Relaxed structures from a DFT study of Sn on Zn's site next to a vacancy of Zn in ZnO (P63mc)

They can include metastable forms, forms that only their symmetry keeps from distorting, and reference structures, such as a clean host or a free molecule. Many lattices were held, and may come from another functional. Learned potentials proposed many of the starting structures, and made any amorphous part.

A supercell with the defect (70 O, 1 Sn and 68 Zn atoms, charge +2, net moment 2 μB), relaxed in HSE06:
139
Lattice="0 11.2078 -5.2115 8.0885 -8.4059 -5.2115 -8.0885 -8.4059 -5.2115" pbc="T T T"
O 0.001 -9.336 -13.661
O 0.001 -3.748 -13.671
Zn 0.022 -7.456 -13.107
Zn 1.62 -4.697 -13.088
Zn -1.609 -4.679 -13.021
Zn -3.128 -1.92 -12.981
Zn 0.033 -1.887 -13.012
Zn 3.219 -1.868 -13.003
O 0.004 -13.058 -11.057
O -1.621 -10.265 -11.05
O 1.612 -10.265 -11.056
O 0.02 -7.462 -11.132
O 3.21 -7.462 -11.142
O -1.599 -4.675 -11.053
O 1.614 -4.693 -11.112
O 1.621 0.924 -11.054
O -3.224 -7.464 -11.048
O -3.187 -1.891 -11.038
O 0.016 -1.88 -11.044
O 3.218 -1.875 -11.032
O -4.73 0.867 -10.99
O -1.566 0.907 -11.026
O 4.829 0.92 -11.046
Sn -6.398 1.828 -10.901
Zn 0.006 -9.318 -10.451
Zn -0.057 -14.889 -10.415
Zn -1.615 -12.13 -10.434
Zn 1.619 -12.12 -10.416
Zn -1.585 -6.543 -10.447
Zn 1.621 -6.543 -10.437
Zn -3.215 -3.764 -10.412
Zn 0.021 -3.743 -10.417
Zn 3.211 -3.744 -10.422
Zn -4.809 -1.016 -10.417
Zn -1.576 -0.959 -10.364
Zn 1.613 -0.931 -10.389
Zn 4.824 -0.946 -10.398
Zn -3.139 1.876 -10.415
Zn 0.04 1.864 -10.379
Zn 3.214 1.86 -10.397
Zn 6.387 1.892 -10.422
O -6.468 1.868 -8.777
O -0.006 -9.331 -8.465
O 3.205 -9.323 -8.471
O -3.001 -9.215 -8.509
O -4.839 -6.496 -8.451
O -1.603 -6.534 -8.461
O 1.607 -6.539 -8.464
O 4.82 -6.53 -8.464
O -6.477 -3.723 -8.453
O -4.85 -0.948 -8.451
O 6.472 1.871 -8.464
O 4.859 4.663 -8.457
O -1.596 -12.155 -8.45
O 1.615 -12.14 -8.444
O -3.225 -3.73 -8.444
O 0.007 -3.714 -8.43
O 3.219 -3.721 -8.429
O 6.454 -3.713 -8.45
O -1.592 -0.943 -8.396
O 1.61 -0.926 -8.407
O 4.833 -0.931 -8.413
O -3.219 1.875 -8.449
O 0.025 1.855 -8.402
O 3.218 1.86 -8.412
O -4.854 4.666 -8.441
O -1.624 4.659 -8.446
O 1.616 4.668 -8.448
Zn -4.854 0.936 -7.911
Zn -1.515 -10.341 -7.76
Zn 1.618 -10.272 -7.819
Zn 4.788 -10.278 -7.819
Zn 0.007 -7.473 -7.809
Zn 3.221 -7.472 -7.816
Zn -3.235 -7.361 -7.789
Zn -1.606 -4.656 -7.826
Zn 1.609 -4.68 -7.83
Zn 4.846 -4.668 -7.847
Zn -4.854 -4.618 -7.818
Zn -6.468 -1.862 -7.812
Zn -3.227 -1.865 -7.809
Zn 3.209 -1.859 -7.79
Zn 6.463 -1.857 -7.821
Zn -1.612 0.933 -7.804
Zn 4.853 0.943 -7.821
Zn -3.237 3.731 -7.801
Zn -0.009 3.727 -7.817
Zn 3.235 3.732 -7.823
Zn -1.673 6.515 -7.815
Zn 1.52 6.496 -7.787
Zn 0.025 -1.862 -7.729
Zn 1.621 0.911 -7.723
O 6.479 -7.474 -5.857
O -6.454 -7.41 -5.856
O 4.861 -4.667 -5.851
O -0.046 9.298 -5.854
O -3.241 -7.475 -5.84
O -0.002 -7.486 -5.832
O 3.237 -7.483 -5.834
O -1.63 -4.675 -5.846
O 1.613 -4.68 -5.841
O -4.856 -4.648 -5.845
O -3.241 -1.86 -5.838
O 3.203 -1.851 -5.759
O -1.632 0.944 -5.831
O -3.255 3.736 -5.832
O -0.002 3.75 -5.843
O 3.24 3.748 -5.846
O -1.648 6.531 -5.838
O 1.618 6.552 -5.839
O 0.044 -1.849 -5.717
O 1.622 0.887 -5.714
Zn 3.235 -3.738 -5.312
Zn 4.845 -0.931 -5.298
Zn 1.617 -6.551 -5.22
Zn -4.787 -6.464 -5.177
Zn -1.603 -6.535 -5.205
Zn 4.847 -6.537 -5.231
Zn -0.012 -3.759 -5.228
Zn -3.235 -3.717 -5.208
Zn -4.861 -0.91 -5.24
Zn -1.637 -0.919 -5.223
Zn -3.271 1.861 -5.236
Zn -0.024 1.883 -5.226
Zn 3.253 1.888 -5.229
Zn -1.637 4.654 -5.214
Zn 1.619 4.659 -5.211
Zn -0.034 7.38 -5.186
Zn 1.641 -0.949 -4.956
O 3.242 -4.007 -3.309
O -0.037 -3.767 -3.237
O -3.261 -3.738 -3.232
O -1.697 -0.918 -3.238
O -0.053 1.921 -3.243
O 1.53 -0.885 -2.802
Zn -0.135 -1.91 -2.719
Zn 1.591 1.07 -2.721
Zn -1.652 0.952 -2.633
Zn -0.018 3.784 -2.612
